Relaxed structures: P63mc BeO(10-10) on R-3m Cs2O(0001)

8 cells of BeO(10-10) on 6 of Cs2O(0001), with [0001] along [1-210]; the film is strained by +0.4% and −4.9% in the plane and +1.0% along its normal. The learned potential PET-MAD placed the film on the substrate, for up to three pairs of terminations. DFT then relaxed up to 6 Å on each side of the interface, with the rest of the substrate held and the rest of the film rigid, and the same atoms of each slab alone.

The interface (112 Be, 36 Cs and 130 O atoms), relaxed in r2SCAN+rVV10:
278
Lattice="4.1547 0 0 0 21.5882 0 0 0 48" pbc="T T F"
Cs 0.005 0.002 7.181
Cs 2.083 3.6 7.181
Cs 0.005 7.198 7.181
Cs 2.083 10.796 7.181
Cs 0.005 14.394 7.181
Cs 2.083 17.992 7.181
O 4.153 2.414 8.732
O 2.076 6.012 8.732
O 4.153 9.61 8.732
O 2.076 13.208 8.732
O 4.153 16.806 8.732
O 2.076 20.404 8.732
Cs 2.085 1.201 10.199
Cs 0.007 4.799 10.199
Cs 2.085 8.397 10.199
Cs 0.007 11.995 10.199
Cs 2.085 15.593 10.199
Cs 0.007 19.191 10.199
Cs 0 2.399 13.513
Cs 2.077 5.997 13.513
Cs 0 9.595 13.513
Cs 2.077 13.193 13.513
Cs 0 16.791 13.513
Cs 2.077 20.389 13.513
O 2.077 1.199 15.03
O 0 4.797 15.03
O 2.077 8.395 15.03
O 0 11.994 15.03
O 2.077 15.591 15.03
O 0 19.19 15.03
Cs 0 0 16.547
Cs 2.077 3.598 16.547
Cs 0 7.196 16.547
Cs 2.077 10.794 16.547
Cs 0 14.392 16.547
Cs 2.077 17.99 16.547
Cs 2.11 8.41 19.83
Cs 2.097 15.591 19.816
Cs 2.094 1.203 19.857
Cs 0.013 4.777 19.876
Cs 0.008 11.968 19.867
Cs 4.154 19.197 19.859
O 0.026 7.239 21.336
O 2.094 10.753 21.347
O 0.012 14.421 21.329
O 2.084 17.959 21.309
O 0.01 0.042 21.378
O 2.096 3.562 21.354
Cs 2.089 6.027 22.812
Cs 2.079 13.205 22.814
Cs 2.079 20.399 22.844
Cs 0.053 2.377 22.903
Cs 0.063 9.572 22.892
Cs 0.049 16.78 22.853
O 2.193 0.26 25.979
O 2.191 2.96 25.981
O 2.195 5.657 26.004
O 2.192 8.353 25.977
O 2.192 11.056 25.974
O 2.194 13.754 26
O 2.19 16.45 25.984
O 2.193 19.149 25.985
Be 3.664 0.262 26.208
Be 3.664 2.96 26.203
Be 3.667 5.656 26.22
Be 3.664 8.356 26.204
Be 3.665 11.055 26.197
Be 3.666 13.753 26.221
Be 3.662 16.45 26.207
Be 3.665 19.148 26.208
Be 1.714 1.611 26.649
Be 1.714 9.706 26.645
O 0.107 1.61 26.743
O 0.108 4.306 26.748
Be 1.714 4.304 26.66
O 0.108 7.009 26.745
Be 1.715 7.009 26.661
O 0.107 9.706 26.741
O 0.109 12.401 26.744
Be 1.715 12.4 26.658
O 0.108 15.103 26.748
Be 1.714 15.105 26.66
O 0.107 17.8 26.744
Be 1.713 17.799 26.651
O 0.108 20.499 26.741
Be 1.715 20.499 26.656
O 2.186 1.608 28.322
O 2.186 4.305 28.328
O 2.186 7.009 28.326
O 2.186 9.705 28.32
O 2.185 12.401 28.325
O 2.186 15.103 28.327
O 2.185 17.8 28.324
O 2.186 20.5 28.322
Be 3.775 1.61 28.359
Be 3.775 4.306 28.363
Be 3.776 7.008 28.363
Be 3.776 9.706 28.358
Be 3.775 12.401 28.362
Be 3.775 15.103 28.364
Be 3.775 17.8 28.361
Be 3.776 20.499 28.361
O 0.109 0.26 29.11
Be 1.717 0.261 29.095
O 0.109 2.957 29.112
Be 1.717 2.957 29.096
O 0.109 5.658 29.111
Be 1.717 5.657 29.095
O 0.109 8.357 29.111
Be 1.717 8.358 29.095
O 0.109 11.053 29.111
Be 1.717 11.052 29.095
O 0.108 13.752 29.111
Be 1.716 13.752 29.096
O 0.109 16.452 29.112
Be 1.717 16.452 29.096
Be 1.717 19.149 29.094
O 0.109 19.15 29.11
O 2.185 0.259 30.676
Be 3.783 0.261 30.678
O 2.185 2.957 30.676
Be 3.783 2.96 30.678
O 2.185 5.656 30.676
Be 3.783 5.658 30.678
O 2.185 8.354 30.676
Be 3.783 8.357 30.678
O 2.185 11.053 30.676
Be 3.783 11.055 30.678
O 2.185 13.751 30.676
Be 3.783 13.754 30.678
O 2.185 16.45 30.676
Be 3.783 16.452 30.678
O 2.185 19.148 30.676
Be 3.783 19.151 30.678
O 0.109 1.609 31.465
Be 1.706 1.61 31.462
O 0.109 4.307 31.465
Be 1.706 4.309 31.462
O 0.109 7.006 31.465
Be 1.706 7.007 31.462
O 0.109 9.704 31.465
Be 1.706 9.706 31.462
O 0.109 12.403 31.465
Be 1.706 12.404 31.462
O 0.109 15.101 31.465
Be 1.706 15.103 31.462
O 0.109 17.8 31.465
Be 1.706 17.802 31.462
O 0.109 20.498 31.465
Be 1.706 20.5 31.462
O 2.185 1.608 33.027
Be 3.783 1.61 33.03
O 2.185 4.306 33.027
Be 3.783 4.309 33.03
O 2.185 7.005 33.027
Be 3.783 7.008 33.03
O 2.185 9.704 33.027
Be 3.783 9.706 33.03
O 2.185 12.402 33.027
Be 3.783 12.405 33.03
O 2.185 15.101 33.027
Be 3.783 15.103 33.03
O 2.185 17.799 33.027
Be 3.783 17.802 33.03
O 2.185 20.498 33.027
Be 3.783 20.5 33.03
O 0.109 0.259 33.816
Be 1.706 0.261 33.813
O 0.109 2.958 33.816
Be 1.706 2.959 33.813
O 0.109 5.656 33.816
Be 1.706 5.658 33.813
O 0.109 8.355 33.816
Be 1.706 8.357 33.813
O 0.109 11.053 33.816
Be 1.706 11.055 33.813
O 0.109 13.752 33.816
Be 1.706 13.754 33.813
O 0.109 16.45 33.816
Be 1.706 16.452 33.813
O 0.109 19.149 33.816
Be 1.706 19.151 33.813
O 2.185 0.259 35.379
Be 3.783 0.261 35.381
O 2.185 2.957 35.379
Be 3.783 2.96 35.381
O 2.185 5.656 35.379
Be 3.783 5.658 35.381
O 2.185 8.354 35.379
Be 3.783 8.357 35.381
O 2.185 11.053 35.379
Be 3.783 11.055 35.381
O 2.185 13.751 35.379
Be 3.783 13.754 35.381
O 2.185 16.45 35.379
Be 3.783 16.452 35.381
O 2.185 19.148 35.379
Be 3.783 19.151 35.381
O 0.109 1.609 36.168
Be 1.706 1.61 36.165
O 0.109 4.307 36.168
Be 1.706 4.309 36.165
O 0.109 7.006 36.168
Be 1.706 7.007 36.165
O 0.109 9.704 36.168
Be 1.706 9.706 36.165
O 0.109 12.403 36.168
Be 1.706 12.404 36.165
O 0.109 15.101 36.168
Be 1.706 15.103 36.165
O 0.109 17.8 36.168
Be 1.706 17.802 36.165
O 0.109 20.498 36.168
Be 1.706 20.5 36.165
O 2.19 1.609 37.725
Be 3.794 1.609 37.742
O 2.19 4.308 37.725
Be 3.794 4.308 37.742
O 2.19 7.006 37.725
Be 3.794 7.006 37.742
O 2.19 9.705 37.725
Be 3.794 9.705 37.742
O 2.19 12.403 37.725
Be 3.794 12.403 37.742
O 2.19 15.102 37.725
Be 3.794 15.102 37.742
O 2.19 17.801 37.725
Be 3.794 17.8 37.742
O 2.19 20.499 37.725
Be 3.794 20.499 37.742
O 0.111 0.26 38.512
Be 1.698 0.261 38.467
O 0.111 2.958 38.512
Be 1.698 2.959 38.467
O 0.111 5.657 38.512
Be 1.698 5.658 38.467
O 0.111 8.355 38.512
Be 1.698 8.356 38.467
O 0.111 11.054 38.512
Be 1.698 11.055 38.467
O 0.111 13.752 38.512
Be 1.698 13.753 38.467
O 0.111 16.451 38.512
Be 1.698 16.452 38.467
O 0.111 19.149 38.512
Be 1.698 19.15 38.467
O 2.19 0.26 40.081
O 2.19 2.958 40.081
O 2.19 5.657 40.081
O 2.19 8.355 40.081
O 2.19 11.054 40.081
O 2.19 13.752 40.081
O 2.19 16.451 40.081
O 2.19 19.149 40.081
Be 3.794 0.261 40.175
Be 3.794 2.959 40.175
Be 3.794 5.658 40.175
Be 3.794 8.357 40.175
Be 3.794 11.055 40.175
Be 3.794 13.754 40.175
Be 3.794 16.452 40.175
Be 3.794 19.151 40.175
Be 1.585 1.609 40.598
Be 1.585 4.308 40.598
Be 1.585 7.006 40.598
Be 1.585 9.705 40.598
Be 1.585 12.404 40.598
Be 1.585 15.102 40.598
Be 1.585 17.801 40.598
Be 1.585 20.499 40.598
O 0.117 1.61 40.85
O 0.117 4.309 40.85
O 0.117 7.007 40.85
O 0.117 9.706 40.85
O 0.117 12.404 40.85
O 0.117 15.103 40.85
O 0.117 17.801 40.85
O 0.117 20.5 40.85

The strained slab of P63mc BeO(10-10) alone (112 Be and 112 O atoms), relaxed in r2SCAN+rVV10:
224
Lattice="4.1547 0 0 0 21.5882 0 0 0 28" pbc="T T F"
O 2.204 0.257 6.56
O 2.204 2.956 6.56
O 2.204 5.654 6.56
O 2.204 8.353 6.56
O 2.204 11.051 6.56
O 2.204 13.75 6.56
O 2.204 16.448 6.56
O 2.204 19.147 6.56
Be 3.67 0.257 6.802
Be 3.67 2.956 6.802
Be 3.67 5.654 6.802
Be 3.67 8.353 6.802
Be 3.67 11.051 6.802
Be 3.67 13.75 6.802
Be 3.67 16.448 6.802
Be 3.67 19.147 6.802
Be 1.724 1.607 7.228
Be 1.724 4.305 7.228
Be 1.724 7.004 7.228
Be 1.724 9.702 7.228
Be 1.724 12.401 7.228
Be 1.724 15.099 7.228
Be 1.724 17.798 7.228
Be 1.724 20.496 7.228
O 0.118 1.607 7.325
O 0.118 4.305 7.325
O 0.118 7.004 7.325
O 0.118 9.702 7.325
O 0.118 12.401 7.325
O 0.118 15.099 7.325
O 0.118 17.798 7.325
O 0.118 20.496 7.325
O 2.196 1.606 8.903
Be 3.785 1.607 8.943
O 2.196 4.305 8.903
Be 3.785 4.305 8.943
O 2.196 7.003 8.903
Be 3.785 7.004 8.943
O 2.196 9.702 8.903
Be 3.785 9.702 8.943
O 2.196 12.4 8.903
Be 3.785 12.401 8.943
O 2.196 15.099 8.903
Be 3.785 15.099 8.943
O 2.196 17.797 8.903
Be 3.785 17.798 8.943
O 2.196 20.496 8.903
Be 3.785 20.496 8.943
O 0.119 0.257 9.691
Be 1.727 0.257 9.674
O 0.119 2.956 9.691
Be 1.727 2.955 9.674
O 0.119 5.654 9.691
Be 1.727 5.654 9.674
O 0.119 8.353 9.691
Be 1.727 8.352 9.674
O 0.119 11.051 9.691
Be 1.727 11.051 9.674
O 0.119 13.75 9.691
Be 1.727 13.749 9.674
O 0.119 16.448 9.691
Be 1.727 16.448 9.674
O 0.119 19.147 9.691
Be 1.727 19.146 9.674
O 2.195 0.256 11.254
Be 3.793 0.258 11.257
O 2.195 2.954 11.254
Be 3.793 2.957 11.257
O 2.195 5.653 11.254
Be 3.793 5.655 11.257
O 2.195 8.351 11.254
Be 3.793 8.354 11.257
O 2.195 11.05 11.254
Be 3.793 11.052 11.257
O 2.195 13.749 11.254
Be 3.793 13.751 11.257
O 2.195 16.447 11.254
Be 3.793 16.45 11.257
O 2.195 19.145 11.254
Be 3.793 19.148 11.257
O 0.119 1.606 12.043
Be 1.716 1.607 12.04
O 0.119 4.304 12.043
Be 1.716 4.306 12.04
O 0.119 7.003 12.043
Be 1.716 7.004 12.04
O 0.119 9.701 12.043
Be 1.716 9.703 12.04
O 0.119 12.4 12.043
Be 1.716 12.402 12.04
O 0.119 15.098 12.043
Be 1.716 15.1 12.04
O 0.119 17.797 12.043
Be 1.716 17.799 12.04
O 0.119 20.495 12.043
Be 1.716 20.497 12.04
O 2.195 1.605 13.606
Be 3.793 1.607 13.608
O 2.195 4.304 13.606
Be 3.793 4.306 13.608
O 2.195 7.002 13.606
Be 3.793 7.005 13.608
O 2.195 9.701 13.606
Be 3.793 9.703 13.608
O 2.195 12.399 13.606
Be 3.793 12.402 13.608
O 2.195 15.098 13.606
Be 3.793 15.1 13.608
O 2.195 17.796 13.606
Be 3.793 17.799 13.608
O 2.195 20.495 13.606
Be 3.793 20.497 13.608
O 0.119 0.256 14.395
Be 1.716 0.258 14.392
O 0.119 2.955 14.395
Be 1.716 2.957 14.392
O 0.119 5.653 14.395
Be 1.716 5.655 14.392
O 0.119 8.352 14.395
Be 1.716 8.354 14.392
O 0.119 11.05 14.395
Be 1.716 11.052 14.392
O 0.119 13.749 14.395
Be 1.716 13.751 14.392
O 0.119 16.448 14.395
Be 1.716 16.449 14.392
O 0.119 19.146 14.395
Be 1.716 19.148 14.392
O 2.195 0.256 15.957
Be 3.793 0.258 15.96
O 2.195 2.954 15.957
Be 3.793 2.957 15.96
O 2.195 5.653 15.957
Be 3.793 5.655 15.96
O 2.195 8.351 15.957
Be 3.793 8.354 15.96
O 2.195 11.05 15.957
Be 3.793 11.052 15.96
O 2.195 13.748 15.957
Be 3.793 13.751 15.96
O 2.195 16.447 15.957
Be 3.793 16.45 15.96
O 2.195 19.145 15.957
Be 3.793 19.148 15.96
O 0.119 1.606 16.746
Be 1.716 1.607 16.743
O 0.119 4.304 16.746
Be 1.716 4.306 16.743
O 0.119 7.003 16.746
Be 1.716 7.004 16.743
O 0.119 9.701 16.746
Be 1.716 9.703 16.743
O 0.119 12.4 16.746
Be 1.716 12.402 16.743
O 0.119 15.098 16.746
Be 1.716 15.1 16.743
O 0.119 17.797 16.746
Be 1.716 17.799 16.743
O 0.119 20.495 16.746
Be 1.716 20.497 16.743
O 2.2 1.607 18.304
Be 3.804 1.606 18.32
O 2.2 4.305 18.304
Be 3.804 4.305 18.32
O 2.2 7.004 18.304
Be 3.804 7.003 18.32
O 2.2 9.702 18.304
Be 3.804 9.702 18.32
O 2.2 12.401 18.304
Be 3.804 12.4 18.32
O 2.2 15.099 18.304
Be 3.804 15.099 18.32
O 2.2 17.798 18.304
Be 3.804 17.797 18.32
O 2.2 20.496 18.304
Be 3.804 20.496 18.32
Be 1.708 0.258 19.046
Be 1.708 2.956 19.046
Be 1.708 5.655 19.046
Be 1.708 8.353 19.046
Be 1.708 11.052 19.046
Be 1.708 13.75 19.046
Be 1.708 16.449 19.046
Be 1.708 19.147 19.046
O 0.121 0.257 19.09
O 0.121 2.955 19.09
O 0.121 5.654 19.09
O 0.121 8.352 19.09
O 0.121 11.051 19.09
O 0.121 13.749 19.09
O 0.121 16.448 19.09
O 0.121 19.147 19.09
O 2.2 0.257 20.66
O 2.2 2.955 20.66
O 2.2 5.654 20.66
O 2.2 8.352 20.66
O 2.2 11.051 20.66
O 2.2 13.749 20.66
O 2.2 16.448 20.66
O 2.2 19.147 20.66
Be 3.804 0.258 20.754
Be 3.804 2.957 20.754
Be 3.804 5.655 20.754
Be 3.804 8.354 20.754
Be 3.804 11.052 20.754
Be 3.804 13.751 20.754
Be 3.804 16.449 20.754
Be 3.804 19.148 20.754
Be 1.595 1.607 21.176
Be 1.595 4.305 21.176
Be 1.595 7.004 21.176
Be 1.595 9.702 21.176
Be 1.595 12.401 21.176
Be 1.595 15.099 21.176
Be 1.595 17.798 21.176
Be 1.595 20.496 21.176
O 0.127 1.607 21.428
O 0.127 4.306 21.428
O 0.127 7.004 21.428
O 0.127 9.703 21.428
O 0.127 12.401 21.428
O 0.127 15.1 21.428
O 0.127 17.798 21.428
O 0.127 20.497 21.428
